Relaxed structures: P42/mnm SnO2(110) on Pbcn AlTaO4(010)

2 cells of SnO2(110) on 2 of AlTaO4(010), with [1-10] along [10-1]; the film is strained by +3.1% and −4.6% in the plane and −0.3% along its normal. The learned potential PET-MAD placed the film on the substrate, for up to three pairs of terminations. DFT then relaxed up to 6 Å on each side of the interface, with the rest of the substrate held and the rest of the film rigid, and the same atoms of each slab alone.

The interface (16 Al, 112 O, 24 Sn and 16 Ta atoms), relaxed in r2SCAN+rVV10:
168
Lattice="4.4625 4.7488 0 -4.4625 4.7488 0 0 0 56" pbc="T T F"
O -1.179 2.503 6.928
O -3.282 4.622 6.927
O 1.18 4.622 6.927
O -1.179 7.251 6.928
Al 0 1.188 7.289
Al 0 5.936 7.289
Ta -2.231 3.562 8.11
Ta 2.231 3.562 8.11
O 0.964 2.085 8.469
O -0.965 5.04 8.47
O 3.498 5.04 8.47
O 0.964 6.834 8.469
O -1.238 2.721 9.847
O -3.224 4.404 9.848
O 1.238 4.404 9.848
O -1.238 7.47 9.847
Ta -0.001 1.187 10.149
Ta -0.001 5.936 10.149
Al -2.232 3.561 11.215
Al 2.231 3.561 11.215
O 1.19 2.018 11.354
O -1.188 5.104 11.355
O 3.275 5.104 11.355
O 1.19 6.766 11.354
O -1.193 2.737 12.633
O -3.27 4.386 12.633
O 1.193 4.386 12.633
O -1.193 7.486 12.633
Al -2.231 5.936 12.72
Al 2.231 5.936 12.72
Ta 0 3.562 13.884
Ta 0 8.31 13.884
O 1.221 1.987 14.098
O -1.221 5.136 14.098
O 3.242 5.136 14.098
O 1.221 6.736 14.098
O -1.01 2.762 15.512
O -3.452 4.362 15.512
O 1.01 4.362 15.512
O -1.01 7.51 15.512
Ta -2.231 5.936 15.726
Ta 2.231 5.936 15.726
Al 0 3.562 16.889
Al 0 8.31 16.889
O 1.039 2.011 16.977
O -1.039 5.112 16.977
O 3.424 5.112 16.977
O 1.039 6.76 16.977
O -1.039 2.737 18.262
O -3.424 4.386 18.262
O 1.039 4.386 18.262
O -1.039 7.486 18.262
Al 0 1.187 18.35
Al 0 5.936 18.35
Ta -2.231 3.562 19.514
Ta 2.231 3.562 19.514
O 1.01 1.987 19.728
O -1.01 5.136 19.728
O 3.452 5.136 19.728
O 1.01 6.736 19.728
O -1.221 2.762 21.141
O -3.242 4.362 21.141
O 1.221 4.362 21.141
O -1.221 7.51 21.141
Ta 0 1.187 21.355
Ta 0 5.936 21.355
Al -2.231 3.562 22.519
Al 2.231 3.562 22.519
O 1.193 2.011 22.606
O -1.193 5.112 22.606
O 3.27 5.112 22.606
O 1.193 6.76 22.606
O -1.199 2.729 23.893
O -3.264 4.394 23.898
O 1.181 4.383 23.881
O -1.179 7.487 23.879
Al -2.22 5.939 24.015
Al 2.221 5.931 23.995
Ta -0.006 3.554 25.121
Ta 0.002 8.313 25.114
O 1.264 2.037 25.378
O -1.201 5.139 25.383
O 3.204 5.09 25.358
O 1.199 6.734 25.367
O -1.01 2.635 26.713
O -3.472 4.499 26.737
O 0.912 4.358 26.836
O -0.941 7.536 26.827
Ta 2.163 5.86 27.034
Ta -2.187 5.99 27.086
Al 0.12 8.405 28.031
Al -0.183 3.413 28.052
O 1.169 6.905 28.168
O 1.232 2.237 28.305
O -1.145 4.976 28.298
O 3.283 5.019 28.405
O -0.884 2.73 29.735
O -3.721 4.152 29.654
Sn -0.511 0.7 30.546
O 2.536 3.886 30.728
O 0.475 6.168 30.733
Sn -2.681 3.056 30.962
Sn 0.498 3.958 31.066
Sn -1.465 6.614 31.109
O 1.009 1.92 31.215
O -1.405 4.599 31.381
O -1.578 1.726 32.093
O 0.46 8.756 32.204
O 0.727 4.158 33.037
O -1.419 6.674 33.092
O 0.469 1.472 34.233
Sn -1.529 1.758 34.245
O -1.783 3.848 34.223
Sn -3.808 4.114 34.235
Sn 1.803 2.965 34.346
Sn -0.431 5.328 34.32
O 0.948 6.783 34.308
O 3.13 4.462 34.364
O 0.676 4.135 35.591
O -1.555 6.509 35.591
O -1.555 1.76 36.335
O -3.787 4.134 36.335
Sn -0.438 0.574 37.638
O 0.909 2.053 37.638
Sn -2.669 2.949 37.638
O 2.676 3.845 37.637
Sn 0.677 4.136 37.638
O -1.323 4.427 37.638
O 0.445 6.22 37.637
Sn -1.554 6.511 37.638
O -1.555 1.76 38.941
O -3.786 4.135 38.941
O 0.676 4.134 39.685
O -1.555 6.508 39.685
O 0.445 1.471 40.988
Sn -1.554 1.762 40.989
Sn 1.793 2.949 40.989
O -1.786 3.845 40.988
Sn -3.785 4.136 40.989
O 3.14 4.427 40.988
Sn -0.438 5.323 40.989
O 0.909 6.801 40.988
O 0.676 4.135 42.292
O -1.555 6.509 42.292
O -1.555 1.76 43.036
O -3.787 4.134 43.036
Sn -0.44 0.572 44.279
O 0.899 2.048 44.321
Sn -2.671 2.947 44.279
O 2.684 3.845 44.339
O -1.332 4.422 44.321
O 0.453 6.219 44.339
Sn 0.674 4.131 44.385
Sn -1.557 6.506 44.385
O -1.548 1.766 45.594
O -3.78 4.141 45.594
O 0.657 4.116 46.424
O -1.575 6.49 46.424
Sn -1.558 1.763 47.575
Sn -3.789 4.137 47.575
O 3.174 4.458 47.828
O 0.943 6.832 47.828
O 0.396 1.434 47.887
Sn 1.787 2.947 47.887
O -1.836 3.809 47.887
Sn -0.444 5.321 47.887
O 0.683 4.146 49.033
O -1.548 6.52 49.033

The strained slab of P42/mnm SnO2(110) alone (48 O and 24 Sn atoms), relaxed in r2SCAN+rVV10:
72
Lattice="4.4625 4.7488 0 -4.4625 4.7488 0 0 0 33.6" pbc="T T F"
O -1.551 1.791 7.078
O -3.782 4.165 7.078
Sn -0.444 0.595 8.224
Sn -2.675 2.97 8.224
O 0.944 2.102 8.294
O 2.63 3.835 8.258
O -1.288 4.476 8.294
O 0.398 6.21 8.258
Sn 0.673 4.157 8.541
Sn -1.558 6.531 8.541
O -1.567 1.774 9.692
O -3.798 4.148 9.693
O 0.679 4.161 10.515
O -1.552 6.536 10.515
Sn -1.558 1.781 11.725
Sn -3.789 4.156 11.726
O 0.452 1.496 11.78
Sn 1.79 2.97 11.835
O -1.779 3.871 11.78
O 3.128 4.444 11.79
Sn -0.441 5.344 11.835
O 0.897 6.818 11.79
O 0.675 4.157 13.078
O -1.556 6.532 13.078
O -1.557 1.782 13.821
O -3.788 4.157 13.821
Sn -0.439 0.597 15.125
O 0.907 2.075 15.124
Sn -2.671 2.971 15.125
O 2.675 3.868 15.124
Sn 0.676 4.159 15.125
O -1.324 4.45 15.124
O 0.444 6.242 15.124
Sn -1.556 6.534 15.125
O -1.556 1.783 16.428
O -3.788 4.157 16.428
O 0.675 4.157 17.172
O -1.557 6.531 17.172
O 0.444 1.494 18.475
Sn -1.556 1.785 18.476
Sn 1.792 2.971 18.476
O -1.787 3.868 18.475
Sn -3.787 4.159 18.476
O 3.139 4.45 18.475
Sn -0.439 5.346 18.476
O 0.907 6.824 18.475
O 0.675 4.157 19.779
O -1.556 6.532 19.779
O -1.557 1.782 20.523
O -3.788 4.157 20.523
Sn -0.441 0.595 21.765
O 0.898 2.071 21.808
Sn -2.672 2.97 21.765
O 2.683 3.867 21.826
O -1.333 4.445 21.808
O 0.452 6.242 21.826
Sn 0.673 4.154 21.871
Sn -1.558 6.528 21.871
O -1.55 1.789 23.08
O -3.781 4.163 23.08
O 0.655 4.138 23.911
O -1.576 6.513 23.911
Sn -1.56 1.785 25.062
Sn -3.791 4.16 25.062
O 3.172 4.481 25.315
O 0.941 6.855 25.315
O 0.394 1.457 25.374
Sn 1.786 2.969 25.374
O -1.837 3.831 25.374
Sn -0.446 5.344 25.374
O 0.682 4.169 26.52
O -1.549 6.543 26.52
